Relaxed structures: Fm-3m LiBr(110) on I-42d CuGaS2(110)

2 cells of LiBr(110) on 1 of CuGaS2(110), with [1-12] along [1-11]; the film is strained by −2.5% and −3.9% in the plane and +2.4% along its normal. The learned potential PET-MAD placed the film on the substrate, for up to three pairs of terminations. DFT then relaxed up to 6 Å on each side of the interface, with the rest of the substrate held and the rest of the film rigid, and the same atoms of each slab alone.

The interface (20 Br, 12 Cu, 12 Ga, 20 Li and 24 S atoms), relaxed in r2SCAN+rVV10:
88
Lattice="6.4373 0 0 -2.0646 6.0972 0 0 0 53.76" pbc="T T F"
S 3.248 2.337 6.544
S -1.048 5.406 6.868
Ga 2.928 0.373 7.389
Cu 5.068 3.237 7.397
Cu 2.353 2.87 8.565
S 2.195 5.25 8.743
Ga 4.312 6.092 8.741
S 0.088 2.283 8.776
S 3.263 2.287 10.61
Ga -1.013 3.061 10.62
S -1.018 5.346 10.627
Cu 1.143 6.093 10.605
Cu 0 0 12.496
S 0.029 2.285 12.498
Ga 2.186 3.049 12.496
S 2.218 5.337 12.494
Ga 3.219 0 14.372
S 3.25 2.288 14.373
Cu -1.032 3.049 14.372
S -1.003 5.334 14.37
Ga 0 0 16.247
S 0.031 2.288 16.246
Cu 2.186 3.049 16.247
S 2.216 5.334 16.249
Cu 3.219 0 18.123
S 3.248 2.285 18.122
Ga -1.032 3.049 18.123
S -1.001 5.337 18.125
Cu 0 0 19.999
S 0.029 2.285 20.001
Ga 2.186 3.049 19.999
S 2.218 5.337 19.997
Ga 3.219 0 21.875
S 3.25 2.288 21.877
Cu -1.032 3.049 21.875
S -1.003 5.334 21.873
Ga 6.431 0.003 23.742
S 0.029 2.292 23.748
Cu 2.18 3.056 23.739
S 2.21 5.338 23.759
S 3.272 2.241 25.574
Ga -1.028 3.057 25.636
S -0.993 5.341 25.606
Cu 1.188 6.05 25.695
Cu 6.184 0.075 27.201
Ga 2.148 3.17 27.278
S 0.021 2.321 27.516
S 2.077 5.354 27.655
Br 3.057 2.362 29.48
Li 5.112 0.773 29.618
Br -1.258 5.485 29.623
Li 0.793 4.144 29.663
Li 1.827 0.861 31.511
Br -0.232 2.439 31.492
Li 4.119 4.011 31.489
Br 1.954 5.483 31.563
Br 2.985 2.433 33.44
Li 5.114 0.926 33.507
Li 0.855 3.943 33.506
Br -1.268 5.482 33.499
Li 1.89 0.91 35.444
Br -0.235 2.434 35.444
Li 4.077 3.958 35.444
Br 1.951 5.483 35.444
Li 5.109 0.91 37.413
Br 2.984 2.434 37.413
Li 0.858 3.958 37.413
Br -1.267 5.483 37.413
Li 1.89 0.91 39.382
Br -0.235 2.434 39.382
Li 4.077 3.958 39.382
Br 1.951 5.483 39.382
Li 5.109 0.91 41.352
Br 2.984 2.434 41.352
Li 0.858 3.958 41.352
Br -1.267 5.483 41.352
Li 1.891 0.917 43.222
Li 4.077 3.966 43.222
Br -0.235 2.435 43.309
Br 1.951 5.484 43.309
Br 2.986 2.442 45.205
Br -1.265 5.49 45.205
Li 5.116 0.926 45.444
Li 0.865 3.974 45.444
Li 1.9 0.914 46.888
Li 4.087 3.963 46.888
Br -0.221 2.438 47.278
Br 1.966 5.486 47.278

The strained slab of Fm-3m LiBr(110) alone (20 Br and 20 Li atoms), relaxed in r2SCAN+rVV10:
40
Lattice="6.4373 0 0 -2.0646 6.0972 0 0 0 32" pbc="T T F"
Br 2.984 2.433 7.118
Br -1.267 5.482 7.118
Li 5.108 0.913 7.509
Li 0.857 3.961 7.509
Li 1.889 0.913 8.956
Li 4.075 3.961 8.956
Br -0.235 2.435 9.192
Br 1.951 5.484 9.192
Br 2.98 2.433 11.092
Br -1.271 5.481 11.092
Li 5.106 0.914 11.173
Li 0.855 3.962 11.173
Li 1.886 0.908 13.047
Br -0.24 2.433 13.047
Li 4.072 3.957 13.047
Br 1.947 5.481 13.047
Li 5.105 0.908 15.016
Br 2.979 2.433 15.016
Li 0.854 3.957 15.016
Br -1.272 5.481 15.016
Li 1.886 0.908 16.986
Br -0.24 2.433 16.986
Li 4.072 3.957 16.986
Br 1.947 5.481 16.986
Li 5.105 0.908 18.955
Br 2.979 2.433 18.955
Li 0.854 3.957 18.955
Br -1.272 5.481 18.955
Li 1.886 0.916 20.825
Li 4.072 3.964 20.825
Br -0.239 2.434 20.912
Br 1.947 5.482 20.912
Br 2.982 2.441 22.808
Br -1.269 5.489 22.808
Li 5.112 0.925 23.048
Li 0.861 3.973 23.048
Li 1.896 0.913 24.491
Li 4.082 3.962 24.491
Br -0.225 2.436 24.882
Br 1.962 5.485 24.882
